Relaxed structures from a DFT study of B2H6 adsorbed on fluorinated monoclinic HfO2(001), with 7.6 bridging F per nm²

They can include metastable forms and reference structures, such as a clean host or a free molecule. Learned potentials proposed many of the starting structures, and made any amorphous part.

A slab (B2F16H6Hf32O56), relaxed in r2SCAN+rVV10 with the first 28 atoms held:
112
Lattice="10.179 0 0 0 10.3684 0 0 0 31" pbc="T T F"
F 4.031 1.17 5
F 9.121 1.17 5
F 4.032 6.354 5
F 9.121 6.354 5
O 4.256 3.743 5.235
O 9.346 3.743 5.235
O 4.256 8.927 5.235
O 9.346 8.927 5.235
F 1.398 0.967 5.609
F 6.487 0.967 5.609
F 1.398 6.151 5.609
F 6.488 6.151 5.609
Hf 3.034 4.912 6.149
Hf 8.123 4.912 6.149
Hf 3.034 10.096 6.149
Hf 8.123 10.096 6.149
Hf 0.001 2.387 6.374
Hf 5.09 2.387 6.374
Hf 0.001 7.572 6.374
Hf 5.09 7.572 6.374
O 1.676 3.53 6.748
O 6.765 3.53 6.748
O 1.676 8.714 6.748
O 6.765 8.714 6.748
O 3.606 1.24 7.465
O 8.695 1.24 7.466
O 3.606 6.424 7.466
O 8.695 6.424 7.465
O 4.039 3.889 7.771
O 9.125 3.889 7.773
O 4.037 9.073 7.77
O 9.126 9.073 7.77
O 0.853 1.597 8.262
O 5.942 1.598 8.263
O 0.852 6.782 8.264
O 5.943 6.781 8.264
Hf 2.461 2.774 8.664
Hf 7.547 2.776 8.668
Hf 2.46 7.957 8.664
Hf 7.55 7.958 8.666
Hf 4.706 0.227 9.112
Hf 9.796 0.227 9.112
Hf 4.712 5.409 9.116
Hf 9.796 5.411 9.114
O 1.272 4.22 9.447
O 1.268 9.4 9.45
O 6.359 9.402 9.45
O 6.362 4.217 9.459
O 3.14 1.325 10.054
O 8.228 1.326 10.055
O 3.141 6.509 10.056
O 8.228 6.509 10.059
O 3.62 3.845 10.345
O 3.614 9.031 10.343
O 8.705 9.029 10.345
O 8.707 3.849 10.354
O 0.393 0.95 10.951
O 5.487 0.955 10.95
O 0.395 6.132 10.955
O 5.486 6.134 10.959
Hf 2.052 4.941 11.286
Hf 7.149 4.95 11.303
Hf 2.048 10.127 11.286
Hf 7.142 10.131 11.285
Hf 4.301 2.403 11.736
Hf 9.385 2.403 11.737
Hf 4.287 7.583 11.732
Hf 9.382 7.58 11.739
O 0.837 3.546 12.112
O 5.923 3.562 12.133
O 0.822 8.745 12.126
O 5.904 8.752 12.12
O 2.72 1.281 12.636
O 7.8 1.291 12.64
O 2.702 6.466 12.641
O 7.8 6.478 12.653
O 3.166 3.934 12.926
O 3.158 9.116 12.927
O 8.242 9.126 12.924
O 8.262 3.948 12.951
O 10.163 1.644 13.651
O 5.069 1.662 13.665
O 5.048 6.854 13.656
O 10.144 6.851 13.663
Hf 1.674 2.764 14.008
Hf 6.761 2.78 14.024
Hf 1.663 7.958 14.019
Hf 6.74 7.965 14.003
Hf 3.718 0.265 14.258
Hf 8.805 0.268 14.255
Hf 3.71 5.451 14.261
Hf 8.804 5.465 14.319
F 0.283 4.173 14.724
F 5.369 4.228 14.765
F 0.287 9.415 14.754
F 5.381 9.415 14.772
O 2.494 1.423 15.183
O 7.579 1.423 15.184
O 2.482 6.61 15.187
O 7.494 6.602 15.184
F 2.729 3.99 15.393
F 7.814 3.985 15.419
F 2.739 9.172 15.395
F 7.847 9.157 15.399
H 9.96 6.024 16.173
H 8.895 7.539 17.064
B 9.391 6.341 17.191
H 0.518 8.503 17.273
H 8.621 5.606 17.707
B 9.899 7.854 17.866
H 0.188 6.63 18.023
H 9.435 8.206 18.9

A slab (B2F16H6Hf32O56), relaxed in r2SCAN+rVV10 with the first 28 atoms held:
112
Lattice="10.179 0 0 0 10.3684 0 0 0 31" pbc="T T F"
F 4.031 1.17 5
F 9.121 1.17 5
F 4.032 6.354 5
F 9.121 6.354 5
O 4.256 3.743 5.235
O 9.346 3.743 5.235
O 4.256 8.927 5.235
O 9.346 8.927 5.235
F 1.398 0.967 5.609
F 6.487 0.967 5.609
F 1.398 6.151 5.609
F 6.488 6.151 5.609
Hf 3.034 4.912 6.149
Hf 8.123 4.912 6.149
Hf 3.034 10.096 6.149
Hf 8.123 10.096 6.149
Hf 0.001 2.387 6.374
Hf 5.09 2.387 6.374
Hf 0.001 7.572 6.374
Hf 5.09 7.572 6.374
O 1.676 3.53 6.748
O 6.765 3.53 6.748
O 1.676 8.714 6.748
O 6.765 8.714 6.748
O 3.606 1.24 7.465
O 8.695 1.24 7.466
O 3.606 6.424 7.466
O 8.695 6.424 7.465
O 4.037 3.888 7.77
O 9.127 3.889 7.77
O 4.036 9.073 7.773
O 9.128 9.074 7.77
O 0.854 1.597 8.264
O 5.941 1.598 8.264
O 0.852 6.782 8.263
O 5.943 6.782 8.263
Hf 2.461 2.775 8.666
Hf 7.55 2.773 8.664
Hf 2.458 7.96 8.668
Hf 7.55 7.958 8.665
Hf 4.707 0.226 9.114
Hf 9.801 0.225 9.116
Hf 4.707 5.41 9.112
Hf 9.795 5.411 9.113
O 6.362 9.405 9.445
O 1.268 4.217 9.451
O 6.358 4.216 9.45
O 1.272 9.402 9.459
O 3.139 1.325 10.059
O 8.231 1.325 10.057
O 3.139 6.511 10.055
O 8.229 6.509 10.054
O 3.616 3.845 10.344
O 8.704 3.847 10.345
O 8.71 9.029 10.345
O 3.618 9.034 10.354
O 5.484 0.948 10.955
O 0.397 0.952 10.959
O 0.398 6.14 10.95
O 5.482 6.133 10.952
Hf 2.053 4.947 11.285
Hf 7.137 4.942 11.287
Hf 2.059 10.135 11.303
Hf 7.142 10.126 11.285
Hf 4.292 2.396 11.739
Hf 9.377 2.399 11.734
Hf 4.295 7.587 11.737
Hf 9.392 7.587 11.735
O 0.814 3.57 12.123
O 5.912 3.558 12.126
O 0.832 8.748 12.133
O 5.929 8.727 12.106
O 7.792 1.282 12.643
O 2.708 6.476 12.64
O 7.811 6.464 12.636
O 2.709 1.294 12.653
O 3.155 3.941 12.922
O 8.245 3.931 12.93
O 8.257 9.118 12.924
O 3.171 9.133 12.951
O 5.072 6.831 13.648
O 5.056 1.665 13.661
O 10.14 1.668 13.659
O 10.159 6.846 13.667
Hf 1.653 2.784 14.006
Hf 6.75 2.773 14.023
Hf 6.765 7.945 14.003
Hf 1.671 7.967 14.025
Hf 3.716 0.283 14.314
Hf 8.799 0.267 14.26
Hf 8.807 5.448 14.26
Hf 3.713 5.455 14.254
F 5.383 4.247 14.748
F 5.377 9.359 14.708
F 0.285 4.228 14.775
F 0.28 9.414 14.768
O 2.417 1.425 15.189
O 7.573 1.425 15.19
O 2.494 6.617 15.186
O 7.582 6.607 15.183
F 2.744 3.986 15.391
F 7.826 3.988 15.399
F 2.725 9.178 15.422
F 7.818 9.173 15.391
H 4.715 0.497 16.342
H 4.893 2.56 16.57
B 4.601 1.497 17.003
H 3.411 1.531 17.534
H 5.288 1.26 18.093
B 4.084 1.256 18.64
H 3.819 0.155 18.992
H 4.01 2.198 19.358

A slab (B2F16H6Hf32O56), relaxed in r2SCAN+rVV10 with the first 28 atoms held:
112
Lattice="10.179 0 0 0 10.3684 0 0 0 31" pbc="T T F"
F 4.031 1.17 5
F 9.121 1.17 5
F 4.032 6.354 5
F 9.121 6.354 5
O 4.256 3.743 5.235
O 9.346 3.743 5.235
O 4.256 8.927 5.235
O 9.346 8.927 5.235
F 1.398 0.967 5.609
F 6.487 0.967 5.609
F 1.398 6.151 5.609
F 6.488 6.151 5.609
Hf 3.034 4.912 6.149
Hf 8.123 4.912 6.149
Hf 3.034 10.096 6.149
Hf 8.123 10.096 6.149
Hf 0.001 2.387 6.374
Hf 5.09 2.387 6.374
Hf 0.001 7.572 6.374
Hf 5.09 7.572 6.374
O 1.676 3.53 6.748
O 6.765 3.53 6.748
O 1.676 8.714 6.748
O 6.765 8.714 6.748
O 3.606 1.24 7.465
O 8.695 1.24 7.466
O 3.606 6.424 7.466
O 8.695 6.424 7.465
O 4.037 3.889 7.77
O 9.127 3.888 7.77
O 4.039 9.073 7.77
O 9.125 9.073 7.773
O 0.852 1.598 8.264
O 5.943 1.597 8.264
O 0.853 6.782 8.263
O 5.942 6.782 8.263
Hf 2.46 2.773 8.664
Hf 7.55 2.774 8.666
Hf 2.461 7.958 8.665
Hf 7.547 7.96 8.668
Hf 4.712 0.225 9.116
Hf 9.797 0.227 9.114
Hf 4.706 5.411 9.113
Hf 9.796 5.41 9.112
O 1.269 4.216 9.45
O 1.273 9.405 9.445
O 6.358 4.217 9.451
O 6.362 9.402 9.459
O 3.142 1.325 10.056
O 8.228 1.325 10.059
O 3.139 6.509 10.055
O 8.229 6.511 10.055
O 3.615 3.847 10.345
O 8.705 3.845 10.344
O 3.621 9.03 10.345
O 8.707 9.034 10.354
O 0.395 0.948 10.955
O 5.486 0.952 10.959
O 0.392 6.133 10.951
O 5.488 6.14 10.95
Hf 2.048 4.942 11.287
Hf 7.142 4.947 11.284
Hf 2.052 10.126 11.284
Hf 7.148 10.135 11.302
Hf 4.288 2.399 11.734
Hf 9.382 2.396 11.739
Hf 4.302 7.587 11.735
Hf 9.385 7.587 11.736
O 0.823 3.559 12.126
O 5.904 3.57 12.123
O 0.84 8.727 12.106
O 5.921 8.748 12.133
O 2.703 1.282 12.642
O 2.721 6.464 12.636
O 7.798 6.476 12.64
O 7.799 1.294 12.653
O 3.156 3.93 12.93
O 8.245 3.941 12.921
O 3.167 9.118 12.924
O 8.26 9.133 12.951
O 10.162 6.832 13.648
O 5.051 1.668 13.658
O 10.145 1.665 13.661
O 5.069 6.846 13.666
Hf 1.661 2.773 14.023
Hf 6.743 2.784 14.006
Hf 1.676 7.946 14.003
Hf 6.76 7.968 14.025
Hf 3.71 0.267 14.26
Hf 8.805 0.283 14.314
Hf 3.718 5.448 14.26
Hf 8.803 5.456 14.254
F 0.293 4.247 14.748
F 0.287 9.359 14.708
F 5.374 4.228 14.775
F 5.369 9.413 14.768
O 2.484 1.426 15.19
O 7.508 1.426 15.189
O 2.493 6.607 15.183
O 7.584 6.617 15.186
F 2.736 3.988 15.399
F 7.833 3.986 15.391
F 2.728 9.174 15.391
F 7.814 9.178 15.422
H 9.803 0.496 16.342
H 9.988 2.559 16.566
B 9.694 1.497 17.001
H 8.507 1.541 17.538
H 0.207 1.265 18.09
B 9.182 1.255 18.639
H 8.918 0.153 18.988
H 9.111 2.193 19.362

A slab (B2F16H6Hf32O56), relaxed in r2SCAN+rVV10 with the first 28 atoms held:
112
Lattice="10.179 0 0 0 10.3684 0 0 0 31" pbc="T T F"
F 4.031 1.17 5
F 9.121 1.17 5
F 4.032 6.354 5
F 9.121 6.354 5
O 4.256 3.743 5.235
O 9.346 3.743 5.235
O 4.256 8.927 5.235
O 9.346 8.927 5.235
F 1.398 0.967 5.609
F 6.487 0.967 5.609
F 1.398 6.151 5.609
F 6.488 6.151 5.609
Hf 3.034 4.912 6.149
Hf 8.123 4.912 6.149
Hf 3.034 10.096 6.149
Hf 8.123 10.096 6.149
Hf 0.001 2.387 6.374
Hf 5.09 2.387 6.374
Hf 0.001 7.572 6.374
Hf 5.09 7.572 6.374
O 1.676 3.53 6.748
O 6.765 3.53 6.748
O 1.676 8.714 6.748
O 6.765 8.714 6.748
O 3.606 1.24 7.465
O 8.695 1.24 7.466
O 3.606 6.424 7.466
O 8.695 6.424 7.465
O 4.037 3.889 7.77
O 9.127 3.889 7.77
O 4.036 9.073 7.773
O 9.128 9.073 7.771
O 0.854 1.596 8.264
O 5.941 1.598 8.264
O 0.853 6.782 8.263
O 5.942 6.782 8.264
Hf 2.46 2.775 8.666
Hf 7.55 2.773 8.664
Hf 2.458 7.96 8.668
Hf 7.55 7.958 8.665
Hf 4.708 0.227 9.114
Hf 9.801 0.225 9.116
Hf 4.707 5.41 9.113
Hf 9.796 5.411 9.112
O 6.364 9.406 9.445
O 1.269 4.217 9.451
O 6.357 4.215 9.451
O 1.272 9.401 9.459
O 3.14 1.325 10.057
O 8.231 1.325 10.056
O 3.139 6.511 10.056
O 8.229 6.509 10.055
O 3.616 3.846 10.345
O 8.704 3.847 10.344
O 8.711 9.03 10.347
O 3.619 9.032 10.353
O 5.485 0.948 10.957
O 0.397 0.951 10.958
O 0.399 6.14 10.951
O 5.481 6.132 10.953
Hf 2.053 4.946 11.287
Hf 7.139 4.944 11.286
Hf 2.06 10.134 11.301
Hf 7.141 10.125 11.286
Hf 4.292 2.398 11.738
Hf 9.378 2.4 11.732
Hf 4.295 7.585 11.738
Hf 9.393 7.587 11.737
O 0.815 3.569 12.122
O 5.912 3.563 12.13
O 0.832 8.748 12.135
O 5.932 8.721 12.104
O 2.713 1.293 12.647
O 7.792 1.282 12.641
O 2.711 6.473 12.643
O 7.811 6.465 12.638
O 3.156 3.94 12.922
O 8.247 3.933 12.927
O 3.171 9.131 12.949
O 8.257 9.118 12.93
O 5.053 1.673 13.664
O 10.134 1.671 13.656
O 5.074 6.828 13.655
O 10.161 6.846 13.668
Hf 1.653 2.781 14.01
Hf 6.75 2.776 14.018
Hf 6.763 7.943 14.005
Hf 1.676 7.964 14.027
Hf 3.71 0.287 14.311
Hf 8.804 0.266 14.257
Hf 3.716 5.447 14.261
Hf 8.81 5.448 14.26
F 5.389 9.382 14.693
F 0.284 4.227 14.774
F 5.375 4.223 14.771
F 0.285 9.413 14.768
O 2.398 1.409 15.175
O 7.563 1.415 15.187
O 2.494 6.609 15.187
O 7.585 6.608 15.185
F 2.744 3.977 15.39
F 7.827 3.983 15.394
F 2.746 9.167 15.422
F 7.824 9.173 15.404
H 4.621 0.949 16.303
H 6.358 0.055 16.938
B 5.387 0.871 17.228
H 5.324 8.711 17.378
H 5.798 1.886 17.681
B 5.787 9.685 17.875
H 4.802 0.159 18.157
H 6.515 9.64 18.811

A slab (B2F16H6Hf32O56), relaxed in r2SCAN+rVV10 with the first 28 atoms held:
112
Lattice="10.179 0 0 0 10.3684 0 0 0 31" pbc="T T F"
F 4.031 1.17 5
F 9.121 1.17 5
F 4.032 6.354 5
F 9.121 6.354 5
O 4.256 3.743 5.235
O 9.346 3.743 5.235
O 4.256 8.927 5.235
O 9.346 8.927 5.235
F 1.398 0.967 5.609
F 6.487 0.967 5.609
F 1.398 6.151 5.609
F 6.488 6.151 5.609
Hf 3.034 4.912 6.149
Hf 8.123 4.912 6.149
Hf 3.034 10.096 6.149
Hf 8.123 10.096 6.149
Hf 0.001 2.387 6.374
Hf 5.09 2.387 6.374
Hf 0.001 7.572 6.374
Hf 5.09 7.572 6.374
O 1.676 3.53 6.748
O 6.765 3.53 6.748
O 1.676 8.714 6.748
O 6.765 8.714 6.748
O 3.606 1.24 7.465
O 8.695 1.24 7.466
O 3.606 6.424 7.466
O 8.695 6.424 7.465
O 4.036 3.887 7.773
O 9.13 3.89 7.771
O 4.038 9.073 7.767
O 9.126 9.072 7.769
O 0.852 1.598 8.262
O 5.943 1.598 8.265
O 0.853 6.781 8.266
O 5.943 6.781 8.261
Hf 2.455 2.779 8.669
Hf 7.552 2.775 8.664
Hf 2.461 7.959 8.663
Hf 7.549 7.956 8.664
Hf 4.705 0.227 9.111
Hf 9.795 0.225 9.109
Hf 4.709 5.409 9.11
Hf 9.805 5.408 9.122
O 6.367 4.225 9.442
O 1.267 9.399 9.447
O 1.275 4.221 9.464
O 6.354 9.395 9.452
O 3.139 1.329 10.054
O 8.229 1.322 10.052
O 3.14 6.509 10.058
O 8.227 6.511 10.073
O 8.71 3.844 10.341
O 3.613 9.029 10.334
O 8.702 9.03 10.344
O 3.62 3.856 10.356
O 0.403 0.956 10.941
O 5.491 6.134 10.943
O 5.477 0.943 10.954
O 0.39 6.133 10.968
Hf 7.143 4.946 11.284
Hf 2.067 4.959 11.318
Hf 2.051 10.125 11.28
Hf 7.136 10.127 11.281
Hf 4.296 2.411 11.735
Hf 9.402 2.398 11.728
Hf 4.278 7.566 11.726
Hf 9.366 7.582 11.745
O 5.953 3.526 12.088
O 0.836 3.569 12.135
O 5.909 8.738 12.135
O 0.798 8.757 12.12
O 2.703 1.298 12.633
O 7.818 1.275 12.627
O 2.707 6.492 12.65
O 7.778 6.454 12.701
O 8.284 3.931 12.912
O 3.151 9.13 12.904
O 8.226 9.108 12.927
O 3.186 3.962 12.961
O 5.059 1.66 13.642
O 5.06 6.83 13.611
O 10.16 1.662 13.657
O 10.136 6.836 13.652
Hf 6.764 2.74 13.989
Hf 1.692 2.774 14.015
Hf 1.659 7.959 14.004
Hf 6.687 7.987 14.01
Hf 3.697 0.275 14.243
Hf 8.861 5.39 14.241
Hf 8.815 0.256 14.255
Hf 3.731 5.477 14.388
F 5.413 4.164 14.683
F 5.409 9.508 14.678
F 0.299 4.217 14.767
F 0.284 9.401 14.773
O 2.472 1.413 15.184
O 7.584 1.407 15.172
O 2.364 6.586 15.176
O 7.628 6.598 15.243
F 2.733 3.962 15.423
F 7.832 3.976 15.36
F 2.776 9.149 15.367
F 7.812 9.149 15.369
H 5.399 7.566 16.028
H 4.579 5.719 16.31
B 7.456 6.523 16.727
B 5.274 6.63 16.782
H 6.308 5.867 16.951
H 8.139 5.648 17.202
H 7.513 7.574 17.284
H 4.85 6.938 17.852

A slab (B2F16H6Hf32O56), relaxed in r2SCAN+rVV10 with the first 28 atoms held:
112
Lattice="10.179 0 0 0 10.3684 0 0 0 31" pbc="T T F"
F 4.031 1.17 5
F 9.121 1.17 5
F 4.032 6.354 5
F 9.121 6.354 5
O 4.256 3.743 5.235
O 9.346 3.743 5.235
O 4.256 8.927 5.235
O 9.346 8.927 5.235
F 1.398 0.967 5.609
F 6.487 0.967 5.609
F 1.398 6.151 5.609
F 6.488 6.151 5.609
Hf 3.034 4.912 6.149
Hf 8.123 4.912 6.149
Hf 3.034 10.096 6.149
Hf 8.123 10.096 6.149
Hf 0.001 2.387 6.374
Hf 5.09 2.387 6.374
Hf 0.001 7.572 6.374
Hf 5.09 7.572 6.374
O 1.676 3.53 6.748
O 6.765 3.53 6.748
O 1.676 8.714 6.748
O 6.765 8.714 6.748
O 3.606 1.24 7.465
O 8.695 1.24 7.466
O 3.606 6.424 7.466
O 8.695 6.424 7.465
O 4.034 3.888 7.774
O 9.131 3.89 7.77
O 4.038 9.072 7.765
O 9.126 9.073 7.768
O 0.85 1.602 8.265
O 5.944 1.596 8.261
O 0.855 6.782 8.268
O 5.941 6.779 8.261
Hf 2.454 2.781 8.67
Hf 7.552 2.773 8.663
Hf 2.463 7.959 8.666
Hf 7.549 7.956 8.659
Hf 4.707 0.226 9.108
Hf 9.791 0.227 9.111
Hf 4.707 5.409 9.115
Hf 9.81 5.405 9.119
O 6.359 4.216 9.444
O 1.265 9.4 9.445
O 6.356 9.399 9.446
O 1.282 4.225 9.469
O 3.136 1.325 10.049
O 8.227 1.325 10.055
O 3.133 6.507 10.079
O 8.236 6.509 10.053
O 8.712 3.845 10.341
O 3.615 9.025 10.328
O 8.698 9.032 10.338
O 3.619 3.852 10.361
O 0.396 0.95 10.947
O 5.488 6.133 10.94
O 5.476 0.95 10.951
O 0.395 6.128 10.973
Hf 7.141 4.936 11.282
Hf 2.071 4.959 11.331
Hf 2.063 10.143 11.263
Hf 7.126 10.121 11.285
Hf 4.301 2.413 11.74
Hf 9.392 2.4 11.733
Hf 4.285 7.564 11.742
Hf 9.355 7.576 11.719
O 0.859 3.54 12.12
O 5.937 3.542 12.113
O 5.895 8.742 12.124
O 0.807 8.755 12.114
O 2.719 1.3 12.628
O 7.804 1.275 12.633
O 7.787 6.457 12.631
O 2.69 6.497 12.719
O 8.265 3.929 12.915
O 3.143 9.14 12.886
O 8.233 9.105 12.919
O 3.208 3.974 12.971
O 5.061 6.802 13.607
O 10.11 6.877 13.646
O 5.07 1.649 13.659
O 10.143 1.661 13.657
Hf 1.61 7.997 13.942
Hf 6.779 2.747 14.004
Hf 1.677 2.752 14.006
Hf 6.747 7.935 14.021
Hf 3.725 0.25 14.243
Hf 8.797 0.254 14.254
Hf 8.804 5.439 14.259
Hf 3.777 5.441 14.41
F 0.292 4.228 14.725
F 5.406 4.178 14.73
F 0.308 9.444 14.74
F 5.383 9.395 14.749
O 2.46 1.354 15.161
O 7.569 1.399 15.182
O 2.231 6.489 15.196
O 7.56 6.582 15.173
F 2.787 9.061 15.325
F 2.705 3.904 15.395
F 7.844 3.962 15.379
F 7.845 9.145 15.382
H 4.639 7.065 15.969
H 4.085 5.204 16.564
B 2.025 6.59 16.661
B 4.259 6.365 16.885
H 1.437 7.6 16.965
H 1.638 5.574 17.158
H 3.183 6.956 17.276
H 4.957 6.402 17.851
